Relaxed crystal structures

BaMg2O3 (Immm), relaxed in r2SCAN:
{"group": "Immm", "cell": {"a": 3.593, "b": 4.175, "c": 10.579}, "sites": [["Ba", "2a", 0, 0, 0], ["Mg", "4i", 0, 0, 0.3089], ["O", "2c", 0.5, 0.5, 0], ["O", "4j", 0.5, 0, 0.2163]]}

BaMg2O3 (Cmc21), relaxed in r2SCAN:
{"group": "Cmc2_1", "cell": {"a": 10.684, "b": 6.075, "c": 5.574}, "sites": [["Ba", "4a", 0, 0.7026, 0.25], ["Mg", "8b", 0.179, 0.164, 0.2644], ["O", "8b", 0.2099, 0.1227, 0.61], ["O", "4a", 0, 0.2526, 0.2387]]}

Mg3Se2S (P-3m1), relaxed in r2SCAN:
{"group": "P-3m1", "cell": {"a": 3.807, "c": 9.328}, "sites": [["S", "1a", 0, 0, 0], ["Mg", "2d", "1/3", "2/3", 0.1584], ["Se", "2d", "1/3", "2/3", 0.6707], ["Mg", "1b", 0, 0, 0.5]]}

MgO (Fm-3m), relaxed in r2SCAN:
{"group": "Fm-3m", "cell": {"a": 4.204}, "sites": [["Mg", "4a", 0, 0, 0], ["O", "4b", 0.5, 0.5, 0.5]]}

CuMgInTe3 (Cm), relaxed in r2SCAN:
{"group": "Cm", "cell": {"a": 14.825, "b": 4.467, "c": 6.31, "beta": 115.2}, "sites": [["Cu", "2a", 0, 0, 0], ["Mg", "2a", 0.3384, 0, 0.325], ["In", "2a", 0.6631, 0, 0.6377], ["Te", "2a", 0.1574, 0, 0.9127], ["Te", "2a", 0.4987, 0, 0.2052], ["Te", "2a", 0.8444, 0, 0.5954]]}

Mg2CdTe3 (Cc), relaxed in r2SCAN:
{"group": "Cc", "cell": {"a": 7.953, "b": 13.776, "c": 7.959, "beta": 109.48}, "sites": [["Mg", "4a", 0, 0.0831, 0], ["Mg", "4a", 0.0018, 0.2495, 0.5001], ["Cd", "4a", 0.0016, 0.416, 1.0005], ["Te", "4a", 0.3732, 0.0854, 0.1218], ["Te", "4a", 0.3748, 0.2524, 0.6272], ["Te", "4a", 0.3807, 0.4166, 0.1272]]}
